Relaxed structures from a DFT study of atomic Br adsorbed on Si-terminated C54-TiSi2(111)

They can include metastable forms and reference structures, such as a clean host or a free molecule. Learned potentials proposed many of the starting structures, and made any amorphous part.

A slab (BrSi48Ti24), relaxed in rev-vdW-DF2 with the first 30 atoms held:
73
Lattice="11.8869 0 0 -3.2621 11.4608 0 0 0 22.5" pbc="T T F"
Si 0.07 2.651 6
Si 6.014 2.651 6
Si 2.945 6.471 6
Si 8.889 6.471 6
Si -0.123 10.292 6
Si 5.82 10.292 6
Si 3.042 1.896 6.934
Si 8.986 1.896 6.934
Si -0.026 5.716 6.934
Si 5.917 5.716 6.934
Si 2.849 9.536 6.934
Si 8.792 9.536 6.934
Ti 5.072 0.384 7.256
Ti 11.016 0.384 7.256
Ti 2.004 4.204 7.256
Ti 7.947 4.204 7.256
Ti -1.065 8.024 7.256
Ti 4.879 8.024 7.256
Ti -0.968 3.448 8.19
Ti 4.975 3.448 8.19
Ti 1.907 7.269 8.19
Ti 7.85 7.269 8.19
Ti -1.162 11.089 8.19
Ti 4.782 11.089 8.19
Si 1.062 1.936 8.512
Si 7.005 1.936 8.512
Si 3.937 5.757 8.512
Si 9.88 5.757 8.512
Si 0.868 9.577 8.512
Si 6.812 9.577 8.512
Si -2.159 8.871 9.444
Si 3.996 1.206 9.457
Si 9.938 1.213 9.456
Si 0.927 5.039 9.474
Si 6.866 5.031 9.455
Si 3.802 8.853 9.455
Si 8.857 3.449 9.727
Si 2.921 3.452 9.735
Si -0.189 7.289 9.733
Si 5.805 7.282 9.738
Si 2.729 11.094 9.732
Si 8.668 11.105 9.736
Si -0.049 2.7 10.539
Si 5.89 2.693 10.539
Si 2.862 6.53 10.511
Si 8.774 6.533 10.514
Si -0.249 10.327 10.529
Si 5.708 10.341 10.54
Ti 1.99 1.177 11.129
Ti 7.935 1.182 11.121
Ti -1.088 5 11.119
Ti 4.866 4.995 11.128
Ti 1.81 8.819 11.137
Ti 7.751 8.819 11.142
Ti 4.946 0.455 11.889
Ti 10.863 0.452 11.897
Ti 1.871 4.261 11.903
Ti 7.791 4.262 11.888
Ti 4.733 8.103 11.886
Ti -1.217 8.084 11.98
Si 3.808 2.733 12.253
Si 9.747 2.751 12.255
Si 0.73 6.536 12.335
Si 6.646 6.562 12.269
Si -2.339 10.401 12.273
Si 3.609 10.393 12.272
Si 0.194 2.62 12.897
Si 6.142 2.611 12.901
Si 3.084 6.418 12.863
Si 8.959 6.413 12.86
Si -0.022 10.328 12.875
Si 5.944 10.256 12.9
Br -0.166 7.357 14.518

A slab (BrSi48Ti24), relaxed in rev-vdW-DF2 with the first 30 atoms held:
73
Lattice="11.8869 0 0 -3.2621 11.4608 0 0 0 22.5" pbc="T T F"
Si 0.07 2.651 6
Si 6.014 2.651 6
Si 2.945 6.471 6
Si 8.889 6.471 6
Si -0.123 10.292 6
Si 5.82 10.292 6
Si 3.042 1.896 6.934
Si 8.986 1.896 6.934
Si -0.026 5.716 6.934
Si 5.917 5.716 6.934
Si 2.849 9.536 6.934
Si 8.792 9.536 6.934
Ti 5.072 0.384 7.256
Ti 11.016 0.384 7.256
Ti 2.004 4.204 7.256
Ti 7.947 4.204 7.256
Ti -1.065 8.024 7.256
Ti 4.879 8.024 7.256
Ti -0.968 3.448 8.19
Ti 4.975 3.448 8.19
Ti 1.907 7.269 8.19
Ti 7.85 7.269 8.19
Ti -1.162 11.089 8.19
Ti 4.782 11.089 8.19
Si 1.062 1.936 8.512
Si 7.005 1.936 8.512
Si 3.937 5.757 8.512
Si 9.88 5.757 8.512
Si 0.868 9.577 8.512
Si 6.812 9.577 8.512
Si 3.998 1.2 9.457
Si 9.941 1.208 9.457
Si 0.929 5.035 9.461
Si 6.863 5.015 9.451
Si 3.802 8.848 9.46
Si -2.148 8.853 9.454
Si 2.921 3.447 9.734
Si 8.859 3.448 9.725
Si -0.159 7.279 9.742
Si 5.798 7.271 9.727
Si 2.732 11.089 9.732
Si 8.671 11.096 9.732
Si -0.048 2.698 10.547
Si 5.883 2.688 10.548
Si 2.836 6.525 10.544
Si 8.76 6.537 10.537
Si -0.253 10.325 10.544
Si 5.698 10.34 10.543
Ti 1.995 1.182 11.121
Ti 7.935 1.179 11.124
Ti -1.089 5.01 11.126
Ti 4.875 5.003 11.134
Ti 1.795 8.821 11.128
Ti 7.741 8.831 11.117
Ti 4.943 0.448 11.894
Ti 10.872 0.439 11.9
Ti 7.812 4.243 11.9
Ti 1.87 4.254 11.905
Ti 4.751 8.075 11.902
Ti -1.202 8.079 11.967
Si 9.77 2.73 12.238
Si 0.777 6.557 12.212
Si 6.763 6.585 12.238
Si 3.827 2.744 12.259
Si -2.313 10.397 12.252
Si 3.627 10.379 12.261
Si 0.213 2.597 12.91
Si 6.159 2.608 12.915
Si 9.078 6.275 12.9
Si 3.102 6.397 12.904
Si 5.964 10.235 12.904
Si 0.019 10.295 12.902
Br -1.743 7.47 14.704

A slab (BrSi48Ti24), relaxed in rev-vdW-DF2 with the first 30 atoms held:
73
Lattice="11.8869 0 0 -3.2621 11.4608 0 0 0 22.5" pbc="T T F"
Si 0.07 2.651 6
Si 6.014 2.651 6
Si 2.945 6.471 6
Si 8.889 6.471 6
Si -0.123 10.292 6
Si 5.82 10.292 6
Si 3.042 1.896 6.934
Si 8.986 1.896 6.934
Si -0.026 5.716 6.934
Si 5.917 5.716 6.934
Si 2.849 9.536 6.934
Si 8.792 9.536 6.934
Ti 5.072 0.384 7.256
Ti 11.016 0.384 7.256
Ti 2.004 4.204 7.256
Ti 7.947 4.204 7.256
Ti -1.065 8.024 7.256
Ti 4.879 8.024 7.256
Ti -0.968 3.448 8.19
Ti 4.975 3.448 8.19
Ti 1.907 7.269 8.19
Ti 7.85 7.269 8.19
Ti -1.162 11.089 8.19
Ti 4.782 11.089 8.19
Si 1.062 1.936 8.512
Si 7.005 1.936 8.512
Si 3.937 5.757 8.512
Si 9.88 5.757 8.512
Si 0.868 9.577 8.512
Si 6.812 9.577 8.512
Si 3.998 1.206 9.455
Si 9.938 1.211 9.455
Si 0.923 5.038 9.459
Si 6.874 5.028 9.458
Si -2.148 8.876 9.451
Si 3.808 8.855 9.456
Si 8.863 3.448 9.73
Si 2.918 3.453 9.73
Si -0.174 7.293 9.722
Si 5.806 7.276 9.737
Si 2.727 11.095 9.738
Si 8.669 11.104 9.719
Si -0.055 2.701 10.541
Si 5.891 2.69 10.545
Si 2.864 6.535 10.539
Si 8.771 6.535 10.533
Si 5.709 10.339 10.539
Si -0.239 10.36 10.57
Ti 1.985 1.194 11.092
Ti 7.939 1.176 11.127
Ti -1.083 4.999 11.123
Ti 4.875 4.994 11.131
Ti 1.812 8.832 11.119
Ti 7.758 8.83 11.143
Ti 4.922 0.416 11.915
Ti 10.891 0.435 11.895
Ti 1.877 4.249 11.905
Ti 7.797 4.245 11.897
Ti 4.741 8.084 11.898
Ti -1.193 8.062 12.009
Si 0.795 6.539 12.134
Si 9.768 2.735 12.248
Si -2.235 10.424 12.224
Si 3.826 2.729 12.251
Si 6.688 6.559 12.26
Si 3.624 10.384 12.279
Si 0.217 2.598 12.899
Si 6.154 2.572 12.907
Si 3.094 6.407 12.906
Si 9.01 6.359 12.882
Si 5.959 10.244 12.898
Si 0.041 10.185 13.005
Br -0.383 8.328 14.673
